Relaxed surfaces of SrGe3Mn2Co2 (P4mm)

Miller indices refer to the conventional cell with roughly a = 4.2 Å, c = 7.9 Å. A slab's termination, or an adsorbate's site, needn't be the most stable one. Unless it was free, the lattice is the bulk crystal's, which may come from another functional.

A (102) slab (16 Co, 24 Ge, 16 Mn and 8 Sr atoms), relaxed in r2SCAN with the first 28 atoms held:
64
Lattice="4.1708 0 0 0 23.1727 0 0 0 25.9899" pbc="T T F"
Mn 0 8.143 11.053
Mn 0 19.729 11.053
Ge 2.085 2.48 11.189
Ge 2.085 14.067 11.189
Ge 0 5.582 11.402
Ge 0 17.169 11.402
Sr 0 0.012 11.633
Sr 0 11.598 11.633
Co 0 3.303 12.042
Co 0 14.889 12.042
Ge 2.085 9.17 12.119
Ge 2.085 20.757 12.119
Mn 2.085 6.642 12.501
Mn 2.085 18.228 12.501
Co 2.085 1.801 13.489
Co 2.085 13.388 13.489
Mn 0 5.14 13.948
Mn 0 16.727 13.948
Ge 2.085 11.064 14.084
Ge 2.085 22.65 14.084
Ge 0 2.58 14.297
Ge 0 14.166 14.297
Sr 0 8.595 14.527
Sr 0 20.182 14.527
Co 0 0.3 14.937
Co 0 11.886 14.937
Ge 2.085 6.168 15.014
Ge 2.085 17.754 15.014
Ge 2.085 5.366 8.337
Ge 2.085 16.952 8.337
Mn 0 10.902 8.375
Mn 0 22.488 8.375
Ge 0 8.394 8.536
Ge 0 19.981 8.536
Sr 0 2.943 8.675
Sr 0 14.529 8.675
Ge 2.085 0.593 9.042
Ge 2.085 12.18 9.042
Co 0 6.132 9.125
Co 0 17.718 9.125
Mn 2.085 9.698 9.625
Mn 2.085 21.285 9.625
Co 2.085 7.247 9.809
Co 2.085 18.833 9.809
Co 2.085 4.767 10.672
Co 2.085 16.353 10.672
Mn 2.085 3.72 15.315
Mn 2.085 15.306 15.315
Mn 2.085 1.178 16.135
Mn 2.085 12.764 16.135
Co 2.085 10.357 16.4
Co 2.085 21.944 16.4
Mn 0 2.331 16.91
Mn 0 13.917 16.91
Ge 2.085 8.055 17.006
Ge 2.085 19.641 17.006
Ge 0 11.368 17.224
Ge 0 22.954 17.224
Co 0 9.058 17.471
Co 0 20.644 17.471
Sr 0 5.612 17.556
Sr 0 17.199 17.556
Ge 2.085 3.224 17.831
Ge 2.085 14.811 17.831

A (103) slab (20 Co, 30 Ge, 20 Mn and 10 Sr atoms), relaxed in r2SCAN with the first 26 atoms held:
80
Lattice="4.1708 0 0 0 29.7471 0 0 0 26.7646" pbc="T T F"
Co 2.085 4.912 12.21
Mn 2.085 9.852 12.182
Co 2.085 19.786 12.21
Mn 2.085 24.726 12.182
Sr 0 0.009 12.295
Ge 2.085 2.517 12.34
Ge 2.085 12.407 12.3
Sr 0 14.883 12.295
Ge 2.085 17.391 12.34
Ge 2.085 27.28 12.3
Ge 0 5.518 13.153
Ge 0 20.392 13.153
Co 0 3.158 13.337
Mn 0 8.098 13.31
Co 0 18.031 13.337
Mn 0 22.971 13.31
Mn 2.085 6.343 14.437
Mn 2.085 21.217 14.437
Co 2.085 1.403 14.465
Co 2.085 16.277 14.465
Ge 2.085 8.898 14.555
Sr 0 11.374 14.55
Ge 2.085 13.882 14.595
Ge 2.085 23.772 14.555
Sr 0 26.248 14.55
Ge 2.085 28.755 14.595
Sr 0 7.087 7.906
Ge 2.085 9.408 7.883
Sr 0 21.96 7.906
Ge 2.085 24.281 7.883
Co 0 9.979 8.85
Ge 0 12.313 8.757
Co 0 24.853 8.85
Ge 0 27.187 8.757
Mn 0 14.824 8.966
Mn 0 29.698 8.966
Co 2.085 10.986 9.697
Co 2.085 25.859 9.697
Ge 2.085 1.086 9.847
Ge 2.085 15.96 9.847
Sr 0 3.447 10.024
Ge 2.085 5.944 10.031
Co 2.085 8.314 10.034
Mn 2.085 13.411 9.967
Sr 0 18.32 10.024
Ge 2.085 20.818 10.031
Co 2.085 23.187 10.034
Mn 2.085 28.285 9.967
Ge 0 8.915 10.929
Ge 0 23.788 10.929
Co 0 6.585 11.068
Co 0 21.459 11.068
Mn 0 11.526 11.184
Mn 0 26.4 11.184
Ge 0 2.029 15.417
Ge 0 16.902 15.417
Mn 0 4.676 15.628
Co 0 14.506 15.57
Mn 0 19.549 15.628
Co 0 29.38 15.57
Mn 2.085 3.114 16.665
Mn 2.085 17.988 16.665
Mn 2.085 0.455 16.831
Co 2.085 12.844 16.75
Mn 2.085 15.329 16.831
Co 2.085 27.718 16.75
Ge 2.085 5.56 16.874
Ge 2.085 10.412 16.938
Ge 2.085 20.434 16.874
Ge 2.085 25.285 16.938
Sr 0 7.924 16.991
Sr 0 22.797 16.991
Co 0 11.538 17.445
Co 0 26.412 17.445
Ge 0 13.825 17.844
Ge 0 28.699 17.844
Mn 0 1.481 17.908
Mn 0 16.355 17.908
Ge 2.085 1.914 19.022
Ge 2.085 16.788 19.022

A (101) slab (24 Co, 36 Ge, 24 Mn and 12 Sr atoms), relaxed in r2SCAN with the first 36 atoms held:
96
Lattice="8.3416 0 0 0 18.1171 0 0 0 26.5072" pbc="T T F"
Sr 0 5.233 11.402
Sr 4.171 5.233 11.402
Sr 0 14.291 11.402
Sr 4.171 14.291 11.402
Mn 0 1.774 11.957
Mn 4.171 1.774 11.957
Mn 0 10.832 11.957
Mn 4.171 10.832 11.957
Ge 2.085 3.088 12.639
Ge 6.256 3.088 12.639
Co 2.085 7.522 12.59
Co 6.256 7.522 12.59
Ge 2.085 12.146 12.639
Ge 6.256 12.146 12.639
Co 2.085 16.58 12.59
Co 6.256 16.58 12.59
Ge 0 8.517 13.106
Ge 4.171 8.517 13.106
Ge 0 17.576 13.106
Ge 4.171 17.576 13.106
Mn 2.085 0.814 13.809
Mn 6.256 0.814 13.809
Mn 2.085 9.872 13.809
Mn 6.256 9.872 13.809
Ge 2.085 5.51 13.895
Ge 6.256 5.51 13.895
Ge 2.085 14.568 13.895
Ge 6.256 14.568 13.895
Co 0 6.562 14.441
Co 4.171 6.562 14.441
Co 0 15.62 14.441
Co 4.171 15.62 14.441
Sr 0 3.313 15.105
Sr 4.171 3.313 15.105
Sr 0 12.371 15.105
Sr 4.171 12.371 15.105
Sr 0 7.307 7.854
Sr 0 16.366 7.854
Mn 4.171 3.639 8.481
Mn 0 3.662 8.483
Mn 0 12.721 8.483
Mn 4.171 12.698 8.481
Ge 2.105 5.081 8.705
Ge 6.236 5.081 8.705
Ge 2.105 14.139 8.705
Ge 6.236 14.139 8.705
Ge 0 1.301 9.459
Ge 4.171 1.295 9.469
Ge 0 10.36 9.459
Ge 4.171 10.353 9.469
Mn 2.083 2.862 10.078
Mn 6.259 2.862 10.078
Mn 2.083 11.92 10.078
Mn 6.259 11.92 10.078
Ge 2.122 7.245 10.206
Ge 6.22 7.245 10.206
Ge 2.122 16.304 10.206
Ge 6.22 16.304 10.206
Co 0 8.346 10.721
Co 0 17.405 10.721
Co 4.171 8.376 10.762
Co 4.171 17.435 10.762
Co 2.084 0.525 10.945
Co 6.257 0.525 10.945
Co 2.084 9.583 10.945
Co 6.257 9.583 10.945
Mn 2.09 7.691 15.341
Mn 6.252 7.691 15.341
Mn 2.09 16.75 15.341
Mn 6.252 16.75 15.341
Mn 0 9.032 15.741
Mn 4.171 9.025 15.68
Mn 0 18.09 15.741
Mn 4.171 18.083 15.68
Ge 2.078 1.153 16.377
Ge 6.263 1.153 16.377
Co 2.068 5.516 16.356
Co 6.273 5.516 16.356
Ge 2.078 10.211 16.377
Ge 6.263 10.211 16.377
Co 2.068 14.574 16.356
Co 6.273 14.574 16.356
Ge 0 6.738 16.806
Ge 4.171 6.665 16.813
Ge 4.171 15.723 16.813
Ge 0 15.797 16.806
Ge 2.088 3.483 17.625
Ge 6.254 3.483 17.625
Ge 2.088 12.542 17.625
Ge 6.254 12.542 17.625
Co 0 4.612 17.785
Co 4.171 4.556 17.789
Co 4.171 13.614 17.789
Co 0 13.671 17.785
Sr 4.171 1.285 18.663
Sr 4.171 10.343 18.663
